Orthorhombic Cs2BaSrSb2 from first principles

Cs2BaSrSb2 was derived from RbSrSb (P4/nmm; itself a constructed crystal) by replacing Rb by Cs, then making a 1 + 1 superlattice of Sr and Ba (110) planes (on the ordered crystal's own axes).

Method
HSE06: hybrid DFT (our DFT code), gave the structure
r2SCAN: meta-GGA DFT (our DFT code), relaxed for itself
PET-OMAD-S: machine-learned potential, relaxed for itself

Computing times, on virtual CPUs of a shared AMD EPYC server
Method | k-points | One run
HSE06 (our DFT code) | 3×3×3 | 66 s on 4 CPUs
r2SCAN (our DFT code) | 3×3×3 | 88 s on 1 CPU
mBEEF (VASP) | 3×3×3 | not given
mBJ (VASP) | 3×3×3 | not given
DD-r2SCANH (VASP) | 2×2×2 | not given
PET-OMAD-S | n/a | under 1 s on 1 CPU
One run is the wall time to compute the 12-atom cell from scratch, at fixed geometry with those k-points, plus any analysis of its bands, orbitals and charges, which differs between methods. One run of DD-r2SCANH (VASP) leaves out the run for its permittivity.

Spin-orbit coupling is left out of the properties listed below, though the crystal holds Sb.

Properties
Property | HSE06 | r2SCAN | PET-OMAD-S
Band gap (eV) | 1.57 | 1.46 | n/a
Formation energy (eV/atom) | −0.902 | −0.992 | −0.785
Volume per atom (Å³) | 50.94 | 50.89 | 48.38
Harmonic-mean electron mass (m_e) | 0.249 | 0.274 | n/a
Harmonic-mean hole mass (m_e) | 1.02 | 1.15 | n/a

In HSE06 the gap is direct in this ordered cell. mBJ in the program VASP disagrees on the harmonic-mean electron mass, giving 1.975 m_e. Local-orbital LDA in the program SIESTA disagrees on the band gap, giving 0.81 eV.

Stability
At 0 K, PBEsol in our DFT code finds no imaginary vibration at the zone centre, though PET-OMAD-S finds a vibration that is very soft or unstable.

Structure
The crystal is orthorhombic (Pccm). Its primitive cell in POSCAR format:
Cs2BaSrSb2
1.0
0 8.2648 0
0 0 8.3228
8.8866 0 0
Cs Ba Sr Sb
4 2 2 4
Direct
0.75 0.2593 0.6273
0.25 0.7407 0.6273
0.25 0.2593 0.3727
0.75 0.7407 0.3727
0 0 0
0.5 0 0
0.5 0.5 0
0 0.5 0
0.75 0.262 0.1958
0.25 0.738 0.1958
0.25 0.262 0.8042
0.75 0.738 0.8042